Relaxed structures from a DFT study of these cases:
- the reaction Li* + NH3(g) → Li(NH3)* at a top Li atom (originally bonded to 5 F) on LiF(100)
- the reaction Li(NH3)* + F* → Li vacancy + LiF(NH3)(g) at a top Li atom (originally bonded to 5 F) on LiF(100)
- the reaction Li* + F* → Li vacancy + LiF(g) at a top Li atom (originally bonded to 5 F) on LiF(100)
- the reaction Li* + F* + NH3(g) → Li vacancy + LiF(NH3)(g) at a top Li atom (originally bonded to 5 F) on LiF(100)
- the etch reaction LiF(s) + NH3(g) → LiF(NH3)(g) of bulk LiF (Fm-3m)
- a top Li atom (originally bonded to 5 F) carrying 1 NH3 on LiF(100)

They can include metastable forms and reference structures, such as a clean host or a free molecule. Learned potentials proposed many of the starting structures, and made any amorphous part.

A slab (75 F, 3 H, 75 Li and 1 N atoms), relaxed in r2SCAN+rVV10 with the first 60 atoms held:
154
Lattice="11.5842 0 0 -5.4514 10.2214 0 0 0 27.5" pbc="T T F"
F 0 0 6
F 2.726 0.682 6
F 5.452 1.363 6
F 8.177 2.044 6
F -0.681 2.726 6
F 2.045 3.407 6
F 4.77 4.088 6
F 7.496 4.77 6
F -1.363 5.451 6
F 1.363 6.133 6
F 4.089 6.814 6
F 6.814 7.496 6
F -2.044 8.177 6
F 0.682 8.859 6
F 3.407 9.54 6
Li 7.155 0.34 6.057
Li 9.881 1.022 6.057
Li 1.022 1.703 6.057
Li 3.748 2.385 6.057
Li 6.473 3.066 6.057
Li 9.199 3.748 6.058
Li 0.341 4.429 6.057
Li 3.066 5.111 6.057
Li 5.792 5.792 6.057
Li -3.066 6.473 6.057
Li -0.341 7.155 6.058
Li 2.385 7.836 6.057
Li 5.111 8.518 6.057
Li -3.748 9.199 6.057
Li -1.022 9.881 6.058
Li 0 0 7.998
F 7.155 0.341 8.009
Li 2.725 0.681 7.998
F 9.881 1.022 8.008
Li 5.451 1.363 7.999
F 1.023 1.704 8.008
Li 8.177 2.044 7.998
F 3.748 2.385 8.009
Li -0.682 2.725 7.998
F 6.474 3.067 8.008
Li 2.044 3.407 7.998
F 9.2 3.748 8.008
Li 4.77 4.088 7.998
F 0.341 4.429 8.008
Li 7.495 4.77 7.998
F 3.067 5.111 8.009
Li -1.363 5.451 7.998
F 5.793 5.792 8.008
Li 1.363 6.133 7.998
F -3.066 6.474 8.008
Li 4.088 6.814 7.998
F -0.34 7.155 8.008
Li 6.814 7.495 7.998
F 2.385 7.837 8.009
Li -2.045 8.177 7.998
F 5.111 8.518 8.008
Li 0.681 8.858 7.998
F -3.747 9.199 8.008
Li 3.407 9.54 7.998
F -1.022 9.881 8.008
F 0 -0.001 9.993
Li 7.155 0.341 9.992
F 2.726 0.681 9.993
Li 9.881 1.022 9.992
F 5.452 1.364 9.993
Li 1.023 1.704 9.992
F 8.178 2.045 9.992
Li 3.749 2.386 9.994
F -0.68 2.726 9.992
Li 6.474 3.067 9.993
F 2.046 3.408 9.993
Li 9.2 3.748 9.992
F 4.771 4.09 9.995
Li 0.342 4.429 9.993
F 7.495 4.771 9.994
Li 3.068 5.111 9.994
F -1.363 5.452 9.992
Li 5.792 5.792 9.996
F 1.364 6.133 9.994
Li -3.067 6.473 9.993
F 4.09 6.813 9.995
Li -0.341 7.155 9.993
F 6.813 7.494 9.995
Li 2.385 7.836 9.993
F -2.046 8.177 9.993
Li 5.111 8.518 9.993
F 0.68 8.859 9.992
Li -3.749 9.199 9.993
F 3.407 9.539 9.993
Li -1.023 9.881 9.993
Li 0.002 0.003 11.987
F 7.155 0.341 11.976
Li 2.725 0.681 11.989
F 9.882 1.022 11.976
Li 5.451 1.361 11.988
F 1.023 1.704 11.977
Li 8.18 2.043 11.986
F 3.749 2.385 11.978
Li -0.681 2.726 11.989
F 6.474 3.067 11.979
Li 2.044 3.406 11.989
F 9.199 3.748 11.977
Li 4.771 4.09 11.993
F 0.341 4.43 11.977
Li 7.495 4.771 11.992
F 3.068 5.111 11.982
Li -1.361 5.451 11.988
F 5.792 5.792 11.991
Li 1.362 6.133 11.988
F -3.066 6.474 11.978
Li 4.09 6.814 11.993
F -0.341 7.156 11.976
Li 6.814 7.495 11.991
F 2.385 7.837 11.978
Li -2.044 8.179 11.988
F 5.111 8.518 11.978
Li 0.681 8.859 11.988
F -3.748 9.2 11.978
Li 3.406 9.542 11.987
F -1.022 9.881 11.977
Li 7.156 0.339 13.932
Li 9.88 1.025 13.931
Li 1.021 1.705 13.933
Li 3.744 2.378 13.93
Li 6.481 3.056 13.92
Li 9.202 3.747 13.932
Li 0.339 4.429 13.933
Li 3.053 5.107 13.928
Li -3.059 6.476 13.923
Li -0.34 7.156 13.932
Li 2.377 7.842 13.93
Li 5.112 8.533 13.92
Li -3.746 9.202 13.932
Li -1.021 9.88 13.932
F 0 0.002 13.985
F 2.726 0.681 13.986
F 5.453 1.361 13.986
F 8.178 2.044 13.985
F -0.681 2.726 13.986
F 2.043 3.407 13.987
F 4.766 4.077 14
F 7.502 4.767 13.992
F -1.363 5.452 13.987
Li 5.807 5.795 13.966
F 1.361 6.133 13.986
F 4.078 6.825 13.999
F 6.818 7.503 13.992
F -2.043 8.177 13.988
F 0.682 8.859 13.986
F 3.408 9.543 13.986
H 4.921 6.425 16.123
H 5.338 4.849 16.184
N 5.467 5.745 16.638
H 6.443 5.999 16.552

A molecule (1 F, 3 H, 1 Li and 1 N atoms), relaxed in r2SCAN+rVV10:
6
pbc="F F F"
Li -0.72 0.836 -0.699
F -1.496 1.928 -1.57
N 0.39 -0.502 0.409
H 0.792 -0.077 1.238
H 1.172 -0.881 -0.114
H -0.139 -1.303 0.736
